Relaxed point defects in Lu3TaO7 (C2221)

Each is one defect in a periodic cell, named by the atoms that it adds and removes. Nearby atoms may have rearranged, and its site needn't be the most stable one. Unless it was free, the lattice is the bulk crystal's, which may come from another functional.

O in place of one Lu atom (Lu17O43Ta6, charge -2, atomic moments summing to 0.9 μB), loosely relaxed in r2SCAN:
66
Lattice="3.7185 -5.1627 -7.3057 3.7185 5.1627 -7.3057 7.4371 0 7.3057" pbc="T T T"
Lu 7.064 -0.155 -10.856
O 7.422 1.402 -9.183
Lu 5.681 2.776 -9.16
Lu 5.391 -2.475 -9.103
O 7.435 -1.385 -9.137
O 11.191 -0.785 -9.14
O 6.337 -3.751 -7.667
O 5.115 1.294 -7.627
O 9.504 1.23 -7.496
Lu 7.645 -0.001 -7.338
Ta 11.122 -0.021 -7.325
O 9.545 -1.288 -7.17
O 5.054 -1.395 -7.019
O 6.228 3.736 -7.015
O 3.717 -3.893 -6.409
Lu 9.217 -2.795 -5.557
Lu 5.846 -2.793 -5.544
O 7.467 -1.468 -5.516
O 3.747 0.715 -5.492
O 11.12 0.77 -5.501
O 7.428 1.311 -5.486
Lu 5.423 2.398 -5.519
Lu 9.393 2.4 -5.471
O 3.724 3.625 -5.187
O 3.766 -3.602 -5.064
O 2.424 -1.416 -4.049
O 9.757 -1.326 -4.021
O 5.296 -1.319 -3.927
O 6.146 3.743 -3.948
O 8.972 3.886 -3.903
O 12.609 -1.323 -3.827
Ta 3.724 -0.068 -3.691
Lu 7.213 0 -3.665
Ta 11.087 0.02 -3.665
Ta 7.427 5.13 -3.668
O 8.935 -3.88 -3.494
O 12.647 1.245 -3.462
O 6.105 -3.85 -3.368
O 5.276 1.216 -3.437
O 9.715 1.32 -3.373
O 2.392 1.272 -3.347
O 11.121 -3.618 -2.067
O 11.179 3.645 -2.103
Lu 9.407 -2.394 -1.915
O 7.409 -1.329 -1.889
O 3.758 -0.815 -1.863
O 7.488 1.437 -1.872
Lu 5.74 2.705 -1.864
Lu 5.448 -2.456 -1.831
O 11.1 -0.708 -1.844
Lu 9.22 2.791 -1.756
O 8.531 -3.725 -0.438
O 5.378 1.214 -0.245
O 9.687 1.321 -0.2
Ta 3.781 -0.051 -0.034
Lu 7.393 -0.016 -0.025
Ta 11.135 -0.009 -0.015
O 5.344 -1.299 0.197
O 9.626 -1.3 0.191
O 8.639 3.776 0.414
Lu 9.057 -2.764 1.708
O 7.436 -1.471 1.825
O 3.754 0.702 1.796
O 7.454 1.304 1.831
Lu 9.438 2.371 1.887
Lu 7.172 0.008 3.693

O in place of one Lu atom (Lu17O43Ta6, charge -4, atomic moments summing to 0.8 μB), loosely relaxed in r2SCAN:
66
Lattice="3.7185 -5.1627 -7.3057 3.7185 5.1627 -7.3057 7.4371 0 7.3057" pbc="T T T"
Lu 7.296 0.083 -10.959
Lu 5.676 2.927 -9.153
Lu 5.426 -2.359 -9.107
O 7.439 -1.337 -9.108
O 7.32 1.354 -8.941
O 5.049 1.43 -7.685
Ta 11.112 0.193 -7.514
O 5.798 -3.812 -7.446
Lu 3.765 -5.055 -7.315
Ta 3.777 0.02 -7.312
O 9.451 1.19 -7.211
O 9.634 -1.293 -7.124
Lu 7.702 -0.118 -7.135
O 5.732 3.963 -7.135
O 5.234 -1.207 -7.006
Lu 9.207 -2.814 -5.588
O 3.648 -3.723 -5.479
O 3.715 0.833 -5.5
O 11.226 0.764 -5.504
Lu 5.469 2.479 -5.511
O 7.368 -4.322 -5.408
Lu 5.662 -2.797 -5.405
O 7.329 1.238 -5.373
O 3.728 3.801 -5.439
O 7.471 -1.508 -5.335
Lu 9.33 2.375 -5.332
O 9.989 -1.401 -4.094
O 5.073 -1.198 -4.05
O 6.244 3.713 -3.954
O 2.114 -1.176 -3.928
O 12.754 -1.207 -3.835
O 8.975 3.94 -3.758
O 9.096 -3.904 -3.668
Ta 11.168 -0.003 -3.707
O 5.597 -4.144 -3.602
Lu 6.983 -0.078 -3.575
Ta 3.637 0.033 -3.632
Ta 7.352 -5.016 -3.471
O 5.157 1.294 -3.396
O 12.76 1.343 -3.404
O 2.343 1.47 -3.406
O 9.831 1.338 -3.318
O 7.444 -3.869 -1.851
O 11.175 -3.728 -1.916
Lu 9.295 -2.594 -1.898
O 7.74 -1.153 -1.896
Lu 5.692 2.736 -1.853
O 11.165 -0.728 -1.829
O 3.573 -0.583 -1.804
O 7.407 1.428 -1.817
Lu 9.12 2.782 -1.783
O 11.119 3.847 -1.834
O 7.368 4.139 -1.804
O 5.09 1.252 -0.287
O 9.654 1.298 -0.237
O 9.126 -3.899 -0.089
Lu 7.81 0.011 -0.092
Ta 3.644 -0.002 0.093
O 9.712 -1.252 0.29
O 8.782 3.895 0.261
O 4.65 -1.394 0.698
O 7.335 -1.461 1.695
Lu 9.12 -2.748 1.831
O 7.515 1.327 1.759
Lu 9.418 2.498 1.83
Lu 7.199 -0.045 3.561

O in place of one Ta atom (Lu18O43Ta5, charge +1, atomic moments summing to 1.8 μB), loosely relaxed in r2SCAN:
66
Lattice="3.7185 -5.1627 -7.3057 3.7185 5.1627 -7.3057 7.4371 0 7.3057" pbc="T T T"
Lu 7.157 0.103 -10.942
O 7.477 -1.352 -9.182
O 11.176 -0.652 -9.176
Lu 5.699 2.823 -9.185
Lu 5.48 -2.325 -9.105
O 7.364 1.377 -9.091
O 4.967 1.521 -7.58
O 5.464 -3.916 -7.539
O 9.647 1.337 -7.496
Ta 11.125 0.021 -7.351
Lu 7.607 -0.066 -7.276
Ta 3.791 0.051 -7.268
O 9.585 -1.286 -7.172
O 5.356 -1.136 -7.083
O 6.216 3.753 -7.025
O 7.562 -4.176 -5.529
Lu 5.728 -2.789 -5.528
Lu 9.265 -2.743 -5.491
O 11.089 0.735 -5.457
O 7.399 1.257 -5.464
O 3.781 3.77 -5.51
O 3.631 -3.732 -5.387
O 7.495 -1.467 -5.443
O 3.714 0.689 -5.445
Lu 5.431 2.322 -5.444
Lu 9.352 2.306 -5.327
O 6.271 3.761 -4.058
O 5.237 -1.291 -3.96
O 9.811 -1.357 -3.933
O 12.693 -1.203 -3.86
O 2.055 -1.125 -3.93
O 9.035 3.903 -3.839
Lu 7.133 -0.142 -3.712
Ta 11.11 0.021 -3.621
Ta 3.677 -0.006 -3.517
O 5.971 -3.925 -3.422
O 9.036 -3.884 -3.393
O 5.264 1.267 -3.435
O 12.611 1.355 -3.425
O 9.66 1.301 -3.268
O 2.483 1.473 -3.303
Lu 5.712 2.954 -2.037
Lu 5.391 -2.466 -1.87
O 3.729 -0.975 -1.935
O 11.205 -3.694 -1.828
Lu 9.432 -2.38 -1.837
O 7.436 -1.388 -1.805
O 11.16 -0.743 -1.799
O 7.343 1.412 -1.727
Lu 9.191 2.841 -1.735
O 11.106 3.852 -1.718
O 6.161 1.167 -0.795
O 8.929 -3.899 -0.239
O 9.629 1.272 -0.211
Lu 11.032 -5.065 0.072
Lu 7.811 -0.072 0.099
O 9.732 -1.31 0.263
O 3.669 -0.697 0.269
O 8.757 3.821 0.347
O 4.759 -1.485 0.356
O 7.313 -1.493 1.697
Lu 9.108 -2.715 1.841
O 7.531 1.304 1.904
Lu 9.473 2.413 1.907
Ta 3.776 0.1 3.455
Lu 7.283 -0.083 3.634

O in place of one Ta atom (Lu18O43Ta5, charge +3), loosely relaxed in r2SCAN:
66
Lattice="3.7185 -5.1627 -7.3057 3.7185 5.1627 -7.3057 7.4371 0 7.3057" pbc="T T T"
Lu 7.318 0.213 -10.871
Lu 5.58 -2.168 -9.231
O 7.549 -1.314 -9.155
O 11.18 -0.695 -9.183
Lu 5.586 2.799 -9.138
O 7.346 1.426 -9.029
O 5.016 -4.018 -8.169
O 9.606 1.296 -7.479
O 5.083 1.447 -7.496
Ta 11.12 -0.014 -7.369
Ta 3.806 0.009 -7.255
Lu 14.502 0.014 -7.302
Lu 7.631 -0.076 -7.249
O 9.639 -1.355 -7.123
O 5.324 -1.272 -7.097
O 5.013 4.077 -6.404
O 7.368 -4.21 -5.496
O 3.648 -3.765 -5.485
O 11.184 0.738 -5.505
O 7.439 1.306 -5.456
O 3.846 3.768 -5.495
Lu 9.177 -2.762 -5.415
Lu 5.668 -2.749 -5.44
O 7.462 -1.434 -5.383
O 3.741 0.61 -5.41
Lu 5.484 2.187 -5.371
Lu 9.425 2.278 -5.378
O 12.834 -1.17 -3.955
O 6.178 3.701 -3.957
O 8.939 3.886 -3.987
O 9.912 -1.387 -3.925
O 2.06 -1.163 -3.92
O 5.171 -1.33 -3.847
Ta 11.212 0.017 -3.674
Lu 7.132 -0.077 -3.615
O 5.84 -3.991 -3.386
O 9.019 -3.932 -3.394
Ta 3.604 -0.045 -3.444
O 9.821 1.339 -3.373
O 12.702 1.361 -3.433
O 2.445 1.473 -3.364
O 5.217 1.193 -3.328
Lu 5.778 2.822 -1.956
Lu 5.378 -2.482 -1.856
Lu 9.418 -2.36 -1.875
O 7.463 -1.419 -1.859
O 11.315 -3.713 -1.79
O 3.584 -0.964 -1.769
O 11.244 -0.7 -1.831
O 7.449 1.409 -1.826
Lu 9.147 2.743 -1.824
O 11.038 3.857 -1.841
O 8.867 -3.866 -0.326
O 5.494 1.094 -0.161
O 9.701 1.289 -0.217
O 4.689 0.006 -0.017
Lu 7.776 -0.005 -0.04
O 5.485 -1.079 0.114
O 9.704 -1.287 0.193
O 8.846 3.854 0.316
O 7.373 -1.487 1.718
Lu 9.144 -2.724 1.804
O 7.506 1.318 1.831
Lu 9.415 2.332 1.866
Lu 7.236 -0.164 3.517
Ta 3.703 0.021 3.466

O in place of one Ta atom (Lu18O43Ta5, charge -1, atomic moments summing to 1.8 μB), loosely relaxed in r2SCAN:
66
Lattice="3.7185 -5.1627 -7.3057 3.7185 5.1627 -7.3057 7.4371 0 7.3057" pbc="T T T"
Lu 7.172 0.035 -10.943
O 11.154 -0.694 -9.171
Lu 5.688 2.822 -9.176
O 7.46 -1.385 -9.142
O 7.362 1.382 -9.079
Lu 5.451 -2.441 -9.035
O 4.978 1.443 -7.622
O 9.571 1.307 -7.462
O 5.688 -3.869 -7.425
Lu 7.643 -0.056 -7.292
Ta 11.142 -0.009 -7.347
O 9.569 -1.338 -7.17
Ta 3.753 0.023 -7.241
O 5.68 3.897 -7.179
O 5.223 -1.222 -7.014
O 7.454 -4.218 -5.459
Lu 5.722 -2.805 -5.488
Lu 9.16 -2.75 -5.464
O 11.117 0.71 -5.474
O 7.396 1.365 -5.493
Lu 5.406 2.418 -5.527
O 3.66 -3.786 -5.442
O 7.46 -1.404 -5.431
O 3.719 0.722 -5.434
Lu 9.417 2.316 -5.359
O 3.687 3.735 -5.43
O 9.83 -1.358 -3.953
O 2.198 -1.248 -3.987
O 6.123 3.76 -3.99
O 5.236 -1.29 -3.899
O 8.933 3.891 -3.918
O 12.687 -1.268 -3.818
Lu 7.099 -0.017 -3.656
Ta 11.156 -0.006 -3.618
Ta 3.659 -0.058 -3.499
O 12.675 1.295 -3.466
O 5.906 -3.943 -3.375
O 8.95 -3.893 -3.408
O 5.214 1.255 -3.404
O 2.39 1.373 -3.299
O 9.792 1.357 -3.33
Lu 5.74 2.828 -1.976
O 11.133 -3.711 -1.901
Lu 5.388 -2.469 -1.872
Lu 9.431 -2.394 -1.875
O 7.428 -1.365 -1.87
O 3.705 -0.968 -1.863
O 11.085 3.831 -1.851
O 11.146 -0.737 -1.793
O 7.425 1.459 -1.849
Lu 9.14 2.783 -1.759
O 8.772 -3.831 -0.313
O 5.472 1.084 -0.175
O 9.611 1.28 -0.187
O 4.641 -0.014 -0.012
Lu 7.718 -0.009 -0.009
Lu 0.239 0.063 -0.012
O 5.435 -1.132 0.136
O 9.656 -1.289 0.22
O 8.7 3.79 0.359
Lu 9.13 -2.767 1.787
O 7.379 -1.488 1.779
O 7.455 1.318 1.86
Lu 9.432 2.38 1.925
Ta 3.693 0.05 3.481
Lu 7.174 -0.029 3.646

O in place of one Ta atom (Lu18O43Ta5, charge -3), loosely relaxed in r2SCAN:
66
Lattice="3.7185 -5.1627 -7.3057 3.7185 5.1627 -7.3057 7.4371 0 7.3057" pbc="T T T"
Lu 7.291 0.046 -10.95
O 11.189 -0.726 -9.18
Lu 5.688 2.795 -9.242
O 7.535 -1.404 -9.141
O 7.346 1.353 -9.066
Lu 5.5 -2.378 -9.02
O 4.825 1.548 -7.692
O 9.661 1.308 -7.535
O 5.671 -3.74 -7.425
Ta 11.167 0.007 -7.386
Lu 7.67 -0.075 -7.287
Ta 3.741 0.043 -7.279
O 9.587 -1.221 -7.116
O 5.992 3.714 -7.121
O 5.363 -1.037 -7.045
Lu 9.213 -2.808 -5.566
O 3.683 -3.758 -5.452
Lu 5.758 -2.755 -5.521
O 3.73 0.728 -5.45
O 11.136 0.734 -5.501
O 7.403 1.278 -5.455
Lu 5.43 2.349 -5.474
O 3.767 3.76 -5.526
O 7.471 -4.13 -5.42
O 7.496 -1.429 -5.441
Lu 9.414 2.344 -5.394
O 2.109 -1.177 -4.008
O 6.129 3.754 -3.995
O 5.2 -1.303 -3.915
O 9.8 -1.274 -3.942
O 12.761 -1.23 -3.857
O 8.991 3.917 -3.905
Lu 7.098 -0.083 -3.684
Ta 11.212 0.002 -3.663
Ta 3.645 -0.034 -3.511
O 12.793 1.297 -3.532
O 5.871 -3.971 -3.366
O 8.945 -3.888 -3.366
O 5.224 1.226 -3.395
O 2.453 1.439 -3.288
O 10.085 1.497 -3.272
O 7.596 1.454 -2.132
O 11.164 -3.659 -1.933
Lu 9.43 -2.36 -1.87
O 3.657 -0.935 -1.896
Lu 5.333 -2.428 -1.825
O 7.371 -1.364 -1.811
O 11.201 -0.733 -1.822
Lu 5.791 2.662 -1.807
Lu 9.204 2.811 -1.765
O 11.162 3.914 -1.77
O 8.88 -3.863 -0.308
O 5.78 1.282 -0.152
O 9.546 1.257 -0.177
Lu 0.321 0.146 0
Lu 7.552 0.132 -0.04
O 9.807 -1.362 0.212
O 4.688 -1.762 0.255
O 8.681 3.758 0.366
O 3.603 -0.881 0.604
O 7.329 -1.47 1.559
Lu 9.121 -2.737 1.757
Lu 9.474 2.395 1.911
O 7.542 1.357 2.008
Ta 3.677 0.035 3.457
Lu 7.172 0.043 3.701

O in place of one Ta atom (Lu18O43Ta5, charge -5), loosely relaxed in r2SCAN:
66
Lattice="3.7185 -5.1627 -7.3057 3.7185 5.1627 -7.3057 7.4371 0 7.3057" pbc="T T T"
Lu 7.145 -0.016 -10.937
O 11.121 -0.714 -9.173
O 7.398 -1.372 -9.104
O 7.421 1.432 -9.127
Lu 5.724 2.827 -9.147
Lu 5.385 -2.444 -8.99
O 5 1.278 -7.737
O 9.529 1.24 -7.493
O 5.673 -3.742 -7.407
Ta 11.095 0.017 -7.372
Lu 7.654 0.035 -7.318
O 5.649 3.758 -7.205
O 9.524 -1.219 -7.138
O 5.026 -1.248 -6.92
Lu 9.117 -2.85 -5.644
Lu 5.388 2.473 -5.607
O 7.397 -4.267 -5.519
Lu 5.703 -2.78 -5.471
O 7.427 -1.41 -5.523
O 11.147 0.724 -5.493
O 3.662 0.813 -5.462
O 7.37 1.361 -5.505
O 3.69 -3.846 -5.408
Lu 9.459 2.443 -5.389
O 3.626 3.735 -5.427
O 2.55 -1.42 -4.053
O 9.864 -1.363 -4.078
O 5.964 3.894 -4.009
Ta 7.344 -5.078 -3.854
O 5.27 -1.226 -3.87
O 8.874 3.926 -3.86
O 12.685 -1.298 -3.805
Lu 7.072 0.012 -3.778
Ta 11.139 -0.004 -3.645
O 8.935 -3.854 -3.463
Ta 3.681 -0.022 -3.469
O 12.715 1.236 -3.459
O 5.177 1.32 -3.433
O 6.064 -3.775 -3.26
O 2.216 1.274 -3.314
O 9.879 1.375 -3.28
O 7.503 1.552 -2.132
O 7.489 -1.223 -2.032
Lu 9.367 -2.338 -1.917
Lu 5.706 2.773 -1.862
O 11.059 -3.683 -1.818
O 3.698 -0.799 -1.797
O 11.074 -0.768 -1.811
Lu 9.164 2.878 -1.818
O 11.114 3.887 -1.839
Lu 5.392 -2.29 -1.688
O 8.649 -3.743 -0.378
Lu 7.496 0.317 -0.263
O 5.662 1.376 -0.266
O 9.582 1.37 -0.242
Lu 0.402 0.018 0.02
Ta 11.075 0.026 0.063
O 6.174 -1.381 0.177
O 9.532 -1.245 0.215
O 4.692 -1.535 0.446
O 8.658 3.798 0.353
Lu 9.143 -2.765 1.784
O 7.452 1.295 1.867
Lu 9.386 2.365 1.921
O 7.518 -1.631 2.422
Lu 7.12 0.065 3.696

O in place of one Ta atom (Lu18O43Ta5, charge +2, atomic moments summing to 0.9 μB), loosely relaxed in r2SCAN:
66
Lattice="3.7185 -5.1627 -7.3057 3.7185 5.1627 -7.3057 7.4371 0 7.3057" pbc="T T T"
Lu 7.333 0.213 -10.867
Lu 5.575 -2.177 -9.221
O 11.18 -0.698 -9.177
O 7.556 -1.331 -9.143
Lu 5.589 2.796 -9.146
O 7.346 1.412 -9.008
O 5 -4.027 -8.202
O 9.62 1.298 -7.485
O 5.065 1.449 -7.502
Ta 11.126 -0.013 -7.371
Ta 3.801 0.012 -7.257
Lu 14.514 0.011 -7.308
Lu 7.654 -0.077 -7.249
O 5.31 -1.283 -7.09
O 9.655 -1.349 -7.111
O 5.029 4.08 -6.415
O 7.345 -4.198 -5.479
O 3.661 -3.766 -5.48
O 11.193 0.741 -5.51
O 7.447 1.315 -5.462
O 3.848 3.768 -5.498
Lu 9.161 -2.774 -5.412
Lu 5.666 -2.742 -5.424
O 7.465 -1.425 -5.386
O 3.744 0.597 -5.412
Lu 5.482 2.188 -5.376
Lu 9.438 2.299 -5.386
O 12.83 -1.179 -3.951
O 8.931 3.889 -3.98
O 9.917 -1.379 -3.932
O 2.058 -1.15 -3.931
O 6.177 3.691 -3.95
O 5.173 -1.333 -3.838
Ta 11.217 0.02 -3.681
Lu 7.129 -0.077 -3.606
O 5.826 -3.995 -3.37
O 8.995 -3.924 -3.393
Ta 3.604 -0.055 -3.435
O 9.841 1.353 -3.376
O 12.714 1.357 -3.44
O 2.489 1.494 -3.357
O 5.228 1.188 -3.337
O 11.3 -3.719 -1.863
Lu 9.423 -2.357 -1.883
O 7.465 -1.418 -1.863
Lu 5.788 2.796 -1.944
Lu 5.354 -2.462 -1.848
O 3.561 -0.972 -1.782
O 11.25 -0.694 -1.836
O 7.461 1.399 -1.838
Lu 9.148 2.746 -1.822
O 11.045 3.852 -1.833
O 8.876 -3.863 -0.329
O 9.692 1.284 -0.205
O 5.48 1.131 -0.126
O 4.665 0.018 -0.019
Lu 7.742 -0.008 -0.036
O 5.464 -1.096 0.095
O 9.704 -1.291 0.179
O 8.846 3.851 0.322
O 7.381 -1.488 1.72
Lu 9.152 -2.716 1.801
O 7.512 1.314 1.854
Lu 9.419 2.322 1.87
Lu 7.231 -0.17 3.525
Ta 3.687 0.028 3.465

O in place of one Ta atom (Lu18O43Ta5, charge -2, atomic moments summing to 0.9 μB), loosely relaxed in r2SCAN:
66
Lattice="3.7185 -5.1627 -7.3057 3.7185 5.1627 -7.3057 7.4371 0 7.3057" pbc="T T T"
Lu 7.272 0.052 -10.935
O 11.176 -0.723 -9.154
Lu 5.655 2.769 -9.228
O 7.548 -1.41 -9.148
Lu 5.5 -2.4 -9.024
O 7.343 1.35 -9.017
O 4.869 1.578 -7.6
O 9.689 1.363 -7.506
O 5.568 -3.792 -7.43
Ta 11.165 0.012 -7.362
Lu 3.816 -4.933 -7.332
Lu 7.658 -0.106 -7.276
Ta 3.75 0.042 -7.288
O 9.607 -1.206 -7.084
O 5.362 -1.053 -7.062
O 6.123 3.798 -7.04
Lu 9.197 -2.847 -5.57
Lu 5.738 -2.807 -5.53
O 7.481 -1.495 -5.456
O 11.159 0.753 -5.493
O 7.43 1.255 -5.462
O 3.806 3.763 -5.522
O 7.449 -4.248 -5.446
O 3.645 -3.731 -5.409
O 3.716 0.69 -5.447
Lu 5.432 2.305 -5.437
Lu 9.417 2.332 -5.339
O 2.036 -1.139 -3.978
O 6.232 3.701 -4.026
O 5.213 -1.318 -3.934
O 9.756 -1.242 -3.94
O 12.75 -1.226 -3.87
O 9.024 3.935 -3.877
Lu 7.127 -0.123 -3.691
Ta 11.199 -0.007 -3.665
Ta 3.649 -0.05 -3.533
O 12.784 1.302 -3.495
O 5.848 -3.996 -3.37
O 8.918 -3.855 -3.388
O 5.24 1.202 -3.409
O 2.503 1.45 -3.282
O 10.093 1.521 -3.293
O 7.608 1.43 -2.111
O 11.156 -3.636 -2.002
Lu 5.356 -2.48 -1.855
Lu 9.424 -2.36 -1.877
O 3.664 -1.019 -1.943
O 7.36 -1.38 -1.804
O 11.198 -0.72 -1.824
Lu 5.794 2.636 -1.798
Lu 9.206 2.813 -1.765
O 11.159 3.924 -1.744
O 8.966 -3.903 -0.287
O 5.733 1.267 -0.161
O 9.568 1.264 -0.188
Lu 7.559 0.144 -0.054
O 9.786 -1.337 0.219
O 4.645 -1.581 0.336
O 3.62 -0.705 0.286
O 8.71 3.777 0.364
O 7.302 -1.455 1.561
Lu 9.109 -2.705 1.782
Lu 9.492 2.407 1.902
O 7.555 1.36 1.977
Ta 3.693 0.031 3.508
Lu 7.232 0.007 3.66

O in place of one Ta atom (Lu18O43Ta5, charge -4, atomic moments summing to 0.9 μB), loosely relaxed in r2SCAN:
66
Lattice="3.7185 -5.1627 -7.3057 3.7185 5.1627 -7.3057 7.4371 0 7.3057" pbc="T T T"
Lu 7.135 0.002 -10.942
O 11.144 -0.713 -9.168
O 7.433 -1.367 -9.11
O 7.42 1.412 -9.133
Lu 5.713 2.832 -9.131
Lu 5.414 -2.438 -8.984
O 5.031 1.279 -7.714
O 9.601 1.354 -7.478
O 5.661 -3.772 -7.421
Ta 11.137 0.03 -7.374
Lu 7.683 0.034 -7.316
O 5.609 3.774 -7.194
O 9.546 -1.163 -7.123
O 5.048 -1.262 -6.922
Lu 9.138 -2.81 -5.615
Lu 5.408 2.455 -5.596
Lu 5.72 -2.818 -5.493
O 7.421 -1.433 -5.523
O 11.147 0.732 -5.485
O 3.688 0.795 -5.451
O 7.403 1.316 -5.474
O 3.675 -3.824 -5.414
O 3.664 3.734 -5.378
Lu 9.453 2.364 -5.322
O 2.369 -1.322 -4.012
O 9.765 -1.285 -4.014
O 6.069 3.816 -4.007
O 5.239 -1.27 -3.885
O 8.939 3.912 -3.856
O 12.666 -1.273 -3.822
Lu 7.086 -0.041 -3.735
Ta 11.149 -0.002 -3.634
O 8.948 -3.86 -3.467
Ta 3.677 -0.017 -3.464
O 12.704 1.277 -3.466
O 5.215 1.275 -3.413
O 6.045 -3.831 -3.333
O 2.323 1.354 -3.293
O 9.932 1.441 -3.293
O 7.546 1.482 -2.085
O 11.092 -3.685 -1.888
Lu 9.394 -2.352 -1.906
O 7.429 -1.298 -1.913
Lu 5.743 2.751 -1.867
O 11.124 3.869 -1.878
Lu 5.376 -2.358 -1.809
O 3.709 -0.836 -1.808
O 11.099 -0.746 -1.811
Lu 9.17 2.855 -1.781
O 8.733 -3.763 -0.349
O 9.562 1.339 -0.197
O 5.704 1.414 -0.226
Lu 7.518 0.235 -0.145
Lu 0.361 0.029 0.005
O 5.608 -1.095 0.086
Ta 11.115 0.017 0.075
O 9.587 -1.264 0.194
O 8.696 3.818 0.36
O 4.429 -1.659 0.526
Lu 9.149 -2.746 1.775
O 3.734 0.859 1.763
O 7.479 1.347 1.911
Lu 9.429 2.381 1.928
O 7.422 -1.497 1.977
Ta 3.67 0.054 3.428
Lu 7.128 0.034 3.658

Lu in place of one O atom (Lu19O41Ta6, charge +1), loosely relaxed in r2SCAN:
66
Lattice="3.7185 -5.1627 -7.3057 3.7185 5.1627 -7.3057 7.4371 0 7.3057" pbc="T T T"
Lu 7.044 -0.002 -10.98
O 7.491 -1.332 -9.179
O 7.465 1.482 -9.24
O 11.229 -0.763 -9.062
Lu 5.595 2.629 -9.084
Lu 5.484 -2.461 -9.038
O 9.783 1.34 -7.657
Lu 7.95 0.144 -7.599
O 5.85 -3.914 -7.473
O 5.401 1.093 -7.414
Ta 11.251 0.033 -7.174
O 5.821 3.892 -7.177
O 9.704 -1.25 -7.068
O 7.214 -1.68 -5.809
Lu 5.751 -0.243 -5.61
O 7.524 1.158 -5.57
O 3.619 -3.899 -5.505
Lu 9.148 -2.701 -5.478
O 3.674 0.715 -5.54
Lu 9.445 2.408 -5.48
Lu 5.461 2.614 -5.512
Lu 5.642 -3.201 -5.379
O 11.116 0.791 -5.412
O 3.734 3.727 -5.347
O 4.858 -1.53 -4.133
O 1.998 -1.122 -3.897
O 6.244 3.704 -3.909
O 9.572 -1.166 -3.839
O 12.614 -1.184 -3.813
O 9.074 3.913 -3.847
Ta 3.537 -0.012 -3.691
O 5.415 1.027 -3.617
Ta 7.534 5.127 -3.559
O 8.959 -3.847 -3.479
O 12.697 1.384 -3.55
Ta 11.144 0.147 -3.362
Lu 7.755 0.208 -3.414
O 9.578 1.402 -3.434
O 6.12 -3.879 -3.329
O 2.502 1.521 -3.34
O 11.188 -3.809 -1.903
Lu 9.429 -2.439 -1.873
Lu 5.462 -2.322 -1.904
O 3.735 -0.726 -1.888
Lu 5.714 2.689 -1.923
O 7.414 -1.293 -1.839
O 11.225 -1.095 -1.781
O 11.143 3.79 -1.807
O 7.467 1.484 -1.719
Lu 9.226 2.78 -1.725
O 8.925 -3.816 -0.254
Ta 11.005 0.156 -0.301
O 5.059 1.322 -0.323
Ta 3.725 -0.022 -0.033
O 9.499 1.416 -0.022
O 9.55 -1.169 0.086
Lu 7.648 0.045 0.057
O 4.963 -1.439 0.256
O 9.007 3.969 0.334
Lu 9.18 -2.659 1.736
O 7.393 -1.423 1.704
O 3.732 0.568 1.835
O 7.394 1.4 1.879
Lu 9.394 2.473 1.942
Lu 7.261 -0.065 3.62
Lu 7.471 0.021 7.221

Lu in place of one O atom (Lu19O41Ta6, charge +3), relaxed in r2SCAN:
66
Lattice="3.7185 -5.1627 -7.3057 3.7185 5.1627 -7.3057 7.4371 0 7.3057" pbc="T T T"
Lu 7.707 0.106 -10.919
Lu 5.501 -2.392 -9.239
O 7.458 -1.336 -9.25
O 11.152 -0.729 -9.179
Lu 5.714 2.777 -9.227
O 7.429 1.463 -9.062
O 5.962 -3.815 -7.588
O 9.719 1.344 -7.536
O 5.002 1.502 -7.435
Ta 3.952 -0.034 -7.252
Lu 7.598 -0.043 -7.311
Ta 11.124 -0.008 -7.341
O 9.555 -1.255 -7.161
O 5.487 -1.177 -7.189
O 5.948 3.966 -7.117
O 3.884 -3.84 -5.484
Lu 5.756 -2.651 -5.494
Lu 9.2 -2.659 -5.485
O 7.498 -1.41 -5.489
O 11.112 0.595 -5.457
O 7.481 1.37 -5.495
Lu 9.461 2.406 -5.462
Lu 5.575 2.522 -5.527
O 3.737 3.811 -5.519
O 2.552 -1.532 -3.996
O 12.392 -1.436 -3.878
O 8.907 3.948 -3.931
O 5.944 3.989 -3.945
O 9.573 -1.276 -3.815
O 5.479 -1.176 -3.816
Ta 7.43 -5.096 -3.684
Lu 7.618 -0.066 -3.696
Ta 3.959 -0.016 -3.694
O 2.268 1.129 -3.717
Ta 11.097 -0.012 -3.582
O 5.047 1.499 -3.612
O 5.938 -3.813 -3.408
O 12.638 1.183 -3.362
O 9.679 1.327 -3.369
O 8.84 -3.799 -3.27
O 3.718 -0.746 -1.86
O 7.379 1.454 -1.923
Lu 5.703 2.856 -1.93
O 11.18 -3.673 -1.817
Lu 5.458 -2.391 -1.792
O 11.096 3.826 -1.796
O 7.452 -1.329 -1.725
O 11.096 -0.757 -1.748
Lu 9.156 2.675 -1.706
Lu 9.42 -2.351 -1.638
O 5.129 1.355 -0.414
O 8.986 -4.035 -0.213
Lu 6.966 0.166 -0.227
Lu 0.299 0.073 -0.025
Ta 3.697 0.055 -0.043
O 9.64 1.084 0.063
O 5.195 -1.206 0.283
O 8.583 3.635 0.253
O 10.016 -1.544 0.432
O 7.589 -1.652 1.844
O 3.781 0.836 1.795
Lu 9.484 2.645 1.843
Lu 9.26 -3.151 1.86
Lu 9.086 -0.223 1.857
O 7.301 1.14 1.852
Lu 6.931 0.133 3.914
